Relaxed structures: amorphous Co87Sc13

A learned potential made each cell by melting and quenching, and DFT then relaxed it at 0 K.

A cell of the glass, with its volume free (Co87Sc13), relaxed in r2SCAN:
100
Lattice="10.6923 0 0 0 10.6923 0 0 0 10.6923" pbc="T T T"
Co 2.017 10.252 0.06
Co 4.665 0.416 0.204
Co 8.47 2.419 0.297
Co 0.456 5.54 0.259
Co 7.563 6.854 0.341
Co 4.023 8.588 0.339
Co 5.66 2.655 0.56
Co 10.353 9.616 0.591
Sc 2.846 1.966 0.998
Co 8.761 4.86 0.999
Co 9.696 7.337 0.951
Co 6.234 5.132 1.236
Sc 1.711 7.87 1.232
Co 6.835 0.789 1.272
Co 3.952 6.173 1.546
Sc 0.072 3.206 1.703
Co 2.148 4.819 1.687
Co 5.897 7.51 1.707
Co 7.984 9.065 1.736
Co 5.519 9.771 2.073
Co 3.265 10.097 2.118
Co 0.999 0.097 2.24
Co 7.338 3.246 2.199
Co 4.544 3.846 2.253
Sc 9.082 0.821 2.511
Co 10.558 5.852 2.551
Co 4.953 1.433 2.797
Co 10.328 8.737 2.764
Sc 8.115 6.374 3.109
Co 3.968 7.786 3.216
Co 2.551 3.12 3.278
Co 5.474 5.799 3.455
Co 1.731 6.734 3.488
Co 9.088 3.58 3.823
Co 6.463 8.384 3.765
Co 1.971 9.082 3.804
Co 6.781 0.135 3.859
Co 3.294 5.273 3.946
Co 0.504 2.033 4.014
Co 0.843 4.509 4.1
Co 8.596 9.372 4.216
Co 4.59 9.699 4.311
Co 6.922 2.399 4.373
Sc 2.74 0.845 4.46
Co 4.704 3.242 4.506
Co 0.127 10.424 4.499
Co 6.73 4.748 4.976
Sc 10.629 7.638 5.09
Co 9.196 1.348 5.16
Co 9.356 5.39 5.386
Co 5.1 1.041 5.528
Co 8.026 7.468 5.536
Co 2.82 7.561 5.467
Co 2.395 3.22 5.727
Co 10.551 3.334 5.815
Sc 5.422 7.134 5.907
Co 6.415 9.613 5.999
Co 3.967 4.994 6.063
Co 8.214 3.358 6.164
Co 1.423 5.458 6.195
Co 1.599 9.701 6.23
Co 7.297 1.039 6.407
Co 0.755 1.182 6.423
Co 9.346 9.86 6.4
Co 3.861 9.633 6.564
Co 7.566 5.525 7.033
Sc 5.588 3.089 7.077
Co 3.134 1.381 7.199
Co 1.189 7.741 7.367
Co 7.609 8.479 7.534
Co 9.703 4.638 7.621
Co 3.227 6.662 7.631
Co 9.611 7.12 7.556
Co 1.063 3.264 7.765
Co 5.459 0.318 7.877
Sc 9.364 1.93 8.1
Co 3.145 4.236 8.176
Co 5.001 8.343 8.21
Co 5.138 5.505 8.28
Co 7.93 10.528 8.278
Co 0.978 5.591 8.565
Sc 0.228 10.003 8.621
Co 7.005 6.855 8.814
Co 3.539 10.428 8.979
Co 1.719 1.532 9.088
Co 2.61 8.328 9.132
Co 4.206 2.274 9.283
Co 6.689 1.422 9.514
Sc 7.208 4.189 9.539
Co 9.25 5.964 9.54
Co 0.363 7.619 9.692
Co 8.828 8.464 9.688
Co 10.15 3.732 9.821
Co 1.813 3.743 10.077
Co 2.755 6.137 10.066
Co 5.155 6.648 10.245
Sc 6.376 9.331 10.159
Co 8.636 0.161 10.438
Co 4.197 4.359 10.524
Co 0.089 1.209 10.69

A cell of the glass, with its volume free (Co87Sc13), relaxed in r2SCAN:
100
Lattice="10.707 0 0 0 10.707 0 0 0 10.707" pbc="T T T"
Co 0.167 9.333 0.144
Co 7.056 10.576 0.106
Co 7.77 6.631 0.185
Co 6.225 4.656 0.409
Co 3.76 7.79 0.43
Sc 10.539 6.188 0.498
Co 8.58 8.795 0.524
Co 1.661 3.786 0.803
Co 4.555 2.931 0.863
Co 6.146 8.527 0.885
Co 9.924 3.209 0.977
Co 3.951 5.196 1.026
Co 2.728 1.608 1.095
Sc 9.388 0.411 1.591
Sc 7.039 2.212 1.589
Co 1.885 8.302 1.627
Sc 4.423 10.465 1.817
Co 1.341 10.578 1.766
Co 5.757 6.474 1.934
Co 2.032 5.996 2.139
Co 0.814 2.103 2.286
Sc 8.341 5.123 2.435
Co 7.842 7.749 2.46
Co 7.049 10.242 2.493
Co 5.495 4.115 2.691
Co 0.428 4.398 2.841
Co 3.976 7.934 2.783
Sc 10.352 8.359 2.797
Co 2.988 3.436 2.871
Co 9.386 2.755 3.277
Co 5.245 1.623 3.649
Co 3.963 5.691 3.58
Co 2.663 1.208 3.668
Co 6.056 8.394 3.68
Co 1.917 9.611 3.72
Co 0.03 0.369 3.836
Co 8.054 1.06 4.066
Co 2.117 7.381 4.086
Co 7.209 3.399 4.158
Co 0.069 6.133 4.338
Co 8.518 9.493 4.428
Co 4.057 9.799 4.44
Co 0.632 2.569 4.584
Co 2.096 4.852 4.621
Sc 6.307 5.903 4.658
Co 8.705 7.214 4.723
Co 4.623 3.56 4.848
Co 6.181 10.461 4.782
Co 8.8 4.854 5.229
Co 0.234 8.719 5.322
Co 4.25 7.51 5.386
Co 3.996 1.023 5.75
Co 9.196 2.605 5.668
Co 1.594 0.39 5.776
Co 2.528 2.878 5.769
Co 9.787 0.319 5.902
Co 6.811 8.273 5.912
Co 2.571 8.976 6.057
Sc 6.59 1.979 6.201
Co 0.297 4.428 6.232
Co 3.957 5.312 6.243
Co 1.784 6.564 6.223
Co 7.669 10.374 6.617
Co 10.11 6.614 6.659
Co 6.197 4.419 6.84
Co 7.868 6.338 6.881
Co 9.201 8.744 6.919
Co 4.998 9.355 6.856
Co 0.429 2.172 7.039
Co 4.311 3.055 7.303
Co 5.609 6.689 7.315
Co 8.451 3.933 7.544
Co 2.3 4.443 7.642
Co 0.938 8.357 7.627
Co 4.798 0.714 7.858
Co 8.995 1.538 7.856
Co 2.467 1.684 7.917
Co 0.306 10.517 7.863
Co 2.765 10.118 8.137
Sc 3.465 7.477 8.293
Co 0.809 6.14 8.429
Co 6.878 0.311 8.618
Co 4.492 4.933 8.816
Co 9.157 5.94 8.827
Sc 7.151 8.342 8.78
Co 6.909 5.405 8.888
Sc 0.071 3.79 9.092
Co 9.905 8.033 9.138
Sc 6.188 2.756 9.24
Co 9.136 10.326 9.384
Co 3.09 3.224 9.69
Co 4.901 9.529 9.702
Co 3.964 1.043 9.909
Co 2.401 5.523 10.029
Co 1.558 7.698 10.008
Sc 0.817 1.14 10.068
Co 8.624 1.875 10.054
Co 5.412 6.683 10.117
Co 8.392 4.227 10.352
Co 2.609 9.818 10.445

A cell of the glass, with its volume free (Co87Sc13), relaxed in r2SCAN:
100
Lattice="10.7236 0 0 0 10.7236 0 0 0 10.7236" pbc="T T T"
Co 5.542 5.183 0.033
Co 7.152 9.166 0.002
Co 3.461 6.294 0.054
Co 1.132 6.765 0.093
Co 9.046 2.886 0.389
Sc 9.412 7.498 0.392
Co 3.74 9.273 0.363
Co 0.972 9.142 0.731
Co 4.322 0.956 0.954
Co 2.113 4.746 1.235
Co 7.094 6.475 1.271
Co 5.079 7.616 1.296
Sc 7.304 1.074 1.457
Co 6.902 3.896 1.494
Co 4.702 3.101 1.575
Co 2.268 2.34 1.717
Co 9.033 4.944 1.719
Sc 10.554 1.014 1.846
Co 2.524 7.609 1.794
Co 5.683 9.797 1.78
Co 8.2 9.262 2.113
Co 0.212 3.661 2.18
Co 0.371 6.213 2.269
Sc 2.511 10.438 2.462
Sc 4.6 5.54 2.709
Co 10.524 8.91 2.65
Co 8.587 2.891 2.883
Co 8.897 6.898 2.949
Co 6.752 7.691 3.24
Co 5.021 0.869 3.312
Co 7.328 5.126 3.521
Co 3.611 2.757 3.583
Co 6.031 3.173 3.562
Co 8.853 0.36 3.687
Sc 4.454 8.605 3.82
Co 1.863 7.841 3.94
Co 6.747 10.191 3.882
Co 1.442 1.978 3.998
Co 9.713 4.718 4.123
Sc 1.744 4.917 4.152
Co 8.768 8.776 4.388
Co 10.519 7.149 4.542
Co 9.974 2.162 4.599
Co 3.169 0.618 4.866
Co 7.62 2.2 4.965
Co 5.777 6.411 4.975
Sc 0.395 10.147 5.004
Co 4.272 4.349 5.201
Co 8.262 6.351 5.266
Co 3.368 6.657 5.383
Co 5.283 1.924 5.548
Co 6.834 8.472 5.576
Co 6.529 4.312 5.794
Co 2.928 9.228 5.839
Co 2.763 2.748 5.876
Co 5.179 10.273 5.852
Co 0.558 3.425 5.99
Sc 7.998 0.039 6.315
Co 8.778 4.056 6.316
Co 10.581 5.599 6.322
Co 1.353 7.412 6.288
Co 4.822 8.022 6.65
Co 1.098 1.22 6.88
Co 2.269 4.942 6.999
Co 4.822 5.642 7.03
Sc 9.457 8.024 6.975
Co 9.537 1.956 7.056
Co 6.901 6.714 7.141
Co 3.402 0.884 7.225
Co 7.047 2.491 7.303
Co 4.628 3.118 7.442
Co 1.548 9.453 7.612
Co 5.665 0.731 7.852
Co 3.012 6.986 7.896
Co 6.542 9.231 7.925
Co 10.248 10.582 7.997
Co 0.089 3.892 8.227
Co 9.033 5.549 8.221
Co 2.256 2.848 8.298
Co 3.969 9.631 8.26
Co 6.576 4.745 8.379
Co 0.54 6.546 8.441
Co 8.609 3.277 8.831
Co 8.56 9.234 8.934
Co 4.102 4.757 8.979
Co 7.907 0.793 9.13
Co 7.639 7.112 9.309
Sc 5.208 7.513 9.349
Co 0.147 8.73 9.312
Co 10.289 1.661 9.418
Co 1.883 4.978 9.466
Co 2.391 8.287 9.583
Sc 2.098 0.489 9.832
Sc 5.912 2.598 9.844
Co 5.467 10.527 9.976
Co 7.904 4.952 10.322
Co 10.352 4.943 10.444
Co 3.292 3.132 10.456
Co 0.914 3.016 10.595
Co 9.602 10.377 10.618

A cell of the glass, with its volume free (Co87Sc13), relaxed in r2SCAN:
100
Lattice="10.7194 0 0 0 10.7194 0 0 0 10.7194" pbc="T T T"
Co 8.436 3.594 0.049
Co 5.715 6.403 0.109
Co 10.327 6.989 0.128
Co 7.554 10.144 0.106
Co 4.64 2.36 0.16
Sc 2.619 0.537 0.354
Co 2.051 3.342 0.425
Co 1.495 5.669 0.664
Co 6.272 4.134 0.758
Co 7.074 1.825 0.963
Co 8.282 5.984 1.005
Co 9.151 8.595 1.09
Co 5.388 0.245 1.177
Sc 1.667 8.386 1.241
Co 10.551 0.009 1.3
Co 10.148 4.424 1.373
Sc 3.846 4.737 1.426
Co 6.634 8.379 1.4
Co 9.278 2.009 1.657
Co 4.228 7.293 1.683
Co 0.917 1.996 2.026
Co 4.102 9.432 2.111
Co 8.357 10.473 2.287
Co 3.365 2.262 2.426
Co 6.389 5.966 2.359
Co 10.511 6.782 2.446
Co 7.634 3.774 2.66
Co 1.321 4.165 2.734
Co 5.72 1.922 2.88
Co 2.303 6.315 2.95
Co 1.847 10.454 3.022
Co 8.216 7.853 3.097
Co 10.245 9.195 3.06
Co 6.335 10.22 3.228
Co 5.272 4.035 3.466
Co 8.815 5.596 3.479
Co 4.112 0.368 3.649
Co 9.887 3.37 3.607
Co 5.86 7.917 3.607
Co 10.257 0.915 3.661
Co 7.947 1.617 3.654
Co 4.448 6.12 3.85
Co 1.295 8.025 4.104
Co 3.539 8.363 4.093
Co 1.924 1.804 4.239
Co 2.959 4.263 4.302
Co 0.531 5.73 4.528
Co 6.698 5.485 4.736
Co 6.689 3.077 5.048
Co 9.816 7.663 4.968
Co 0.562 9.973 5.015
Co 4.192 2.448 5.059
Co 5.976 0.899 5.273
Co 0.78 3.537 5.333
Co 7.483 7.537 5.346
Sc 8.298 10.159 5.29
Co 2.704 6.329 5.436
Co 5.481 9.35 5.357
Co 8.939 2.281 5.728
Sc 3.047 10.489 5.892
Co 0.339 1.257 6.031
Co 4.822 4.697 6.033
Sc 9.142 4.931 5.994
Co 5.006 7.082 5.986
Co 2.466 2.034 6.681
Sc 1.248 8.094 6.829
Co 2.713 4.211 6.876
Co 0.892 5.567 7.001
Co 10.105 9.745 6.957
Co 6.859 3.887 7.162
Co 9.074 7.705 7.235
Co 7.064 6.144 7.268
Co 6.63 8.466 7.291
Co 7.255 1.531 7.359
Co 4.914 2.235 7.354
Co 5.646 10.538 7.378
Co 4.125 8.702 7.496
Co 0.364 3.152 7.605
Co 3.185 6.489 7.725
Co 9.601 1.05 7.808
Co 1.298 0.489 8.139
Co 8.761 3.181 8.319
Co 7.852 10.101 8.341
Co 3.639 0.468 8.522
Co 5.336 6.871 8.593
Co 2.579 2.549 8.965
Sc 4.515 4.431 8.977
Co 2.39 9.148 8.988
Sc 9.882 5.294 9.096
Co 1.813 4.759 9.178
Co 1.22 7.097 9.291
Co 6.587 2.853 9.396
Co 7.169 5.099 9.365
Co 5.89 0.71 9.555
Sc 7.794 7.677 9.642
Sc 10.37 9.588 9.593
Co 8.346 1.284 9.764
Sc 0.057 2.242 10.092
Co 3.371 6.767 10.127
Sc 4.913 9.042 10.073
